Relaxed point defects in ScVO4 (I41/amd)

Each is one defect in a periodic cell, named by the atoms that it adds and removes. Nearby atoms may have rearranged, and its site needn't be the most stable one. Unless it was free, the lattice is the bulk crystal's, which may come from another functional.

Zn in place of one Sc atom (O48Sc11V12Zn, charge +1), loosely relaxed in HSE06:
72
Lattice="6.781 -6.781 0 3.3905 -3.3905 9.1745 -3.3905 -10.1715 3.0582" pbc="T T T"
V 3.359 -5.075 0.762
Sc 0.096 -1.595 0.787
O 0.067 -3.762 1.069
O 3.943 -10.667 1.867
O 3.295 -6.362 1.885
O 3.321 -3.777 1.855
V -0.21 -4.977 2.166
Sc 3.395 -8.41 2.367
O -1.307 -8.463 2.704
O 1.276 -1.705 2.715
O 4.805 -11.409 2.761
O 1.286 -8.415 2.762
O 5.473 -8.444 2.795
O -1.248 -11.863 3.402
O 1.357 -11.85 3.406
O 0.911 -5.019 3.41
V -0.031 -8.428 3.828
Sc 3.342 -5.061 3.772
V 6.784 -8.489 3.859
O 3.399 -13.914 4.246
Zn 3.22 -11.873 4.173
O 3.317 -9.748 4.196
O 3.388 -7.148 4.246
O 3.4 -16.513 4.262
O -0.021 -9.734 4.93
O 6.823 -7.183 4.942
O -0.072 -7.117 4.913
O 6.751 -9.794 4.955
V 3.383 -8.483 5.306
V 3.371 -15.194 5.351
Sc -0.026 -11.843 5.385
Sc 6.86 -11.85 5.568
O 2.154 -5.061 5.707
O 4.748 -11.866 5.786
O 4.758 -5.073 5.793
O 2.042 -11.825 5.998
O 2.038 -15.219 6.4
O 2.088 -8.505 6.399
O 4.69 -8.541 6.409
O 4.66 -15.235 6.476
Sc -0.015 -8.507 6.826
V 3.445 -5.098 6.845
V 3.461 -11.878 6.925
Sc 6.789 -8.487 6.891
O -0.042 -13.179 7.282
O -0.108 -10.573 7.349
O 6.913 -13.186 7.369
O 6.788 -10.602 7.404
O 3.419 -6.45 7.83
O 3.489 -13.192 7.99
O 3.452 -3.848 8.019
O 3.542 -10.612 8.061
Sc 3.442 -8.512 8.274
Sc 3.426 -15.268 8.424
V -0.007 -11.909 8.412
V 6.853 -11.91 8.498
O 1.35 -8.669 8.751
O 5.479 -8.476 8.812
O 5.537 -15.151 8.875
O 8.077 -8.495 8.891
O 1.348 -11.957 9.425
O 5.486 -18.81 9.519
O 8.175 -11.84 9.532
O 5.588 -12.027 9.641
V 6.868 -15.41 9.853
Sc 3.414 -11.903 9.962
O 3.452 -16.571 10.394
O 3.442 -13.96 10.402
O 3.298 -9.742 10.416
O 6.709 -16.774 10.747
Sc 6.769 -18.74 11.481
V 3.459 -15.265 11.492

Zn in place of one Sc atom (O48Sc11V12Zn, charge -1), relaxed in HSE06:
72
Lattice="6.781 -6.781 0 3.3905 -3.3905 9.1745 -3.3905 -10.1715 3.0582" pbc="T T T"
V 3.378 -5.093 0.769
Sc 0.023 -1.686 0.763
O -0.034 -3.769 1.219
O 3.4 -10.505 1.699
O 3.383 -6.396 1.862
O 3.376 -3.792 1.859
Sc 3.388 -8.506 2.288
V -0.052 -5.076 2.316
O -1.308 -8.477 2.734
O 1.299 -8.465 2.732
O 5.478 -8.46 2.73
O 1.302 -1.683 2.716
O -1.267 -11.878 3.39
O 1.348 -11.879 3.409
O 5.438 -11.865 3.407
O 1.27 -5.091 3.393
Zn 3.394 -11.872 3.841
V -0.004 -8.476 3.821
V 6.783 -8.468 3.813
Sc 3.379 -5.104 3.819
O 3.378 -13.923 4.23
O 3.393 -9.813 4.225
O 3.384 -16.535 4.253
O 3.393 -7.199 4.262
O 0.001 -9.785 4.904
O 6.787 -9.776 4.894
O 0.005 -7.175 4.913
O 6.785 -7.166 4.904
V 3.379 -15.212 5.326
V 3.399 -8.527 5.326
Sc 0.022 -11.87 5.356
Sc 6.764 -11.866 5.355
O 2.092 -5.099 5.796
O 4.702 -5.096 5.789
O 2.029 -11.872 5.937
O 4.749 -11.863 5.922
O 2.076 -15.232 6.429
O 4.693 -15.225 6.404
O 2.09 -8.519 6.412
O 4.703 -8.514 6.427
V 3.395 -11.872 6.922
Sc -0.001 -8.481 6.877
Sc 6.779 -8.472 6.879
V 3.401 -5.095 6.88
O -0.043 -13.194 7.328
O 6.815 -13.17 7.328
O -0.043 -10.573 7.325
O 6.811 -10.551 7.322
O 3.406 -13.178 8.021
O 3.398 -10.566 8.023
O 3.414 -6.402 7.965
O 3.416 -3.79 7.97
Sc 3.403 -15.248 8.407
V -0.008 -11.884 8.408
V 6.799 -11.858 8.407
Sc 3.375 -8.492 8.41
O 5.474 -15.259 8.793
O 1.304 -8.483 8.788
O 5.463 -8.476 8.858
O 8.073 -8.477 8.856
O 5.468 -18.691 9.495
O 1.309 -11.912 9.479
O 5.493 -11.83 9.497
O 8.116 -11.829 9.475
V 6.782 -15.262 9.893
Sc 3.398 -11.864 9.939
O 3.421 -16.563 10.382
O 3.429 -13.95 10.415
O 3.349 -9.775 10.403
O 6.783 -16.626 10.878
Sc 6.776 -18.627 11.462
V 3.447 -15.265 11.492

Zn in place of one Sc atom (O48Sc11V12Zn, atomic moments summing to 0.8 μB), loosely relaxed in HSE06:
72
Lattice="6.781 -6.781 0 3.3905 -3.3905 9.1745 -3.3905 -10.1715 3.0582" pbc="T T T"
V 3.383 -5.059 0.764
Sc 0.05 -1.691 0.767
O -0.039 -3.775 1.198
O 3.297 -10.406 1.641
O 3.371 -6.352 1.876
O 3.38 -3.763 1.853
Sc 3.387 -8.373 2.332
V -0.064 -5.07 2.309
O -1.311 -8.478 2.72
O 5.475 -8.457 2.733
O 1.295 -8.435 2.74
O 1.297 -1.683 2.712
O -1.253 -11.876 3.395
O 1.364 -11.87 3.399
O 5.4 -11.838 3.366
O 1.251 -5.081 3.401
V -0.014 -8.464 3.811
V 6.782 -8.472 3.813
Sc 3.364 -5.088 3.824
Zn 3.381 -11.899 4.025
O 3.383 -16.539 4.242
O 3.378 -13.94 4.213
O 3.401 -9.816 4.175
O 3.388 -7.202 4.262
O 0.001 -9.768 4.904
O 6.789 -9.775 4.903
O -0.015 -7.17 4.914
O 6.787 -7.171 4.905
V 3.373 -15.222 5.323
Sc 6.77 -11.855 5.346
V 3.402 -8.549 5.313
Sc 0.012 -11.855 5.355
O 2.081 -5.102 5.802
O 4.684 -5.102 5.774
O 2.04 -11.863 5.944
O 4.743 -11.882 5.908
O 2.072 -15.234 6.43
O 4.685 -15.231 6.4
O 2.096 -8.55 6.395
O 4.7 -8.535 6.416
Sc 0 -8.487 6.804
V 3.405 -11.883 6.939
Sc 6.782 -8.47 6.873
V 3.392 -5.11 6.879
O -0.045 -13.187 7.331
O 6.834 -13.192 7.345
O -0.047 -10.562 7.329
O 6.792 -10.563 7.339
O 3.415 -6.426 7.945
O 3.415 -13.192 8.028
O 3.44 -10.583 8.044
O 3.426 -3.806 7.972
Sc 3.35 -15.267 8.403
V -0.008 -11.879 8.408
V 6.827 -11.876 8.412
Sc 3.413 -8.501 8.41
O 5.471 -15.285 8.789
O 1.302 -8.509 8.782
O 5.476 -8.459 8.845
O 8.08 -8.469 8.863
O 5.481 -18.678 9.517
O 1.311 -11.894 9.477
O 8.145 -11.826 9.467
O 5.538 -11.914 9.555
V 6.776 -15.308 9.834
Sc 3.398 -11.87 9.953
O 3.422 -16.562 10.373
O 3.43 -13.951 10.415
O 3.354 -9.774 10.401
O 6.787 -16.595 10.873
Sc 6.774 -18.677 11.468
V 3.458 -15.265 11.491
